Relaxed crystal structures

SrMn2Sb2 (I4/mmm), relaxed in r2SCAN:
{"group": "I4/mmm", "cell": {"a": 4.333, "c": 14.141}, "sites": [["Sr", "2a", 0, 0, 0], ["Mn", "4d", 0, 0.5, 0.25], ["Sb", "4e", 0, 0, 0.3685]]}

RaMn2Sb2 (I4/mmm), relaxed in r2SCAN:
{"group": "I4/mmm", "cell": {"a": 4.474, "c": 14.64}, "sites": [["Ra", "2a", 0, 0, 0], ["Mn", "4d", 0, 0.5, 0.25], ["Sb", "4e", 0, 0, 0.3602]]}

RaMn2As2 (I4/mmm), relaxed in r2SCAN:
{"group": "I4/mmm", "cell": {"a": 4.208, "c": 13.758}, "sites": [["Ra", "2a", 0, 0, 0], ["Mn", "4d", 0, 0.5, 0.25], ["As", "4e", 0, 0, 0.356]]}

RaMn2Sb2 (P-3m1), relaxed in r2SCAN:
{"group": "P-3m1", "cell": {"a": 4.688, "c": 8.3}, "sites": [["Ra", "1a", 0, 0, 0], ["Mn", "2d", "1/3", "2/3", 0.387], ["Sb", "2d", "1/3", "2/3", 0.7152]]}
